Relaxed structures from a DFT study of gaseous ZrCpBr; name: bromo(cyclopentadienyl)zirconium

They can include metastable forms and fragments. An ion may have rearranged or come apart. Learned potentials proposed many of the starting structures.

The neutral form of ZrCpBr (1 Br, 5 C, 5 H and 1 Zr atoms, triplet), relaxed in ωB97X-D3(BJ):
12
pbc="F F F"
Zr 1.268 0.383 0.877
C -0.099 -1.298 -0.397
C 0.248 -0.261 -1.289
C -0.363 0.936 -0.834
C -1.09 0.627 0.35
C -0.92 -0.756 0.614
H 0.228 -2.326 -0.464
H 0.869 -0.364 -2.168
H -0.322 1.897 -1.325
H -1.703 1.312 0.919
H -1.35 -1.304 1.441
Br 3.234 1.154 2.276

The cation of ZrCpBr (1 Br, 5 C, 5 H and 1 Zr atoms, charge +1, doublet), relaxed in ωB97X-D3(BJ):
12
pbc="F F F"
Zr 1.239 0.411 0.846
C -0.59 1.002 -0.586
C -1.099 0.297 0.545
C -0.633 -1.049 0.462
C 0.148 -1.167 -0.717
C 0.174 0.09 -1.36
H -0.787 2.037 -0.833
H -1.76 0.697 1.302
H -0.864 -1.847 1.155
H 0.643 -2.066 -1.061
H 0.693 0.319 -2.281
Br 2.835 1.274 2.526

The anion of ZrCpBr (1 Br, 5 C, 5 H and 1 Zr atoms, charge -1, quartet), relaxed in ωB97X-D3(BJ):
12
pbc="F F F"
Zr 1.392 0.488 0.515
C -0.078 -1.302 -0.278
C -0.051 -0.307 -1.295
C -0.656 0.871 -0.773
C -1.057 0.603 0.565
C -0.7 -0.739 0.871
H 0.291 -2.313 -0.37
H 0.343 -0.429 -2.293
H -0.802 1.799 -1.307
H -1.56 1.293 1.227
H -0.885 -1.248 1.805
Br 3.762 1.284 1.333
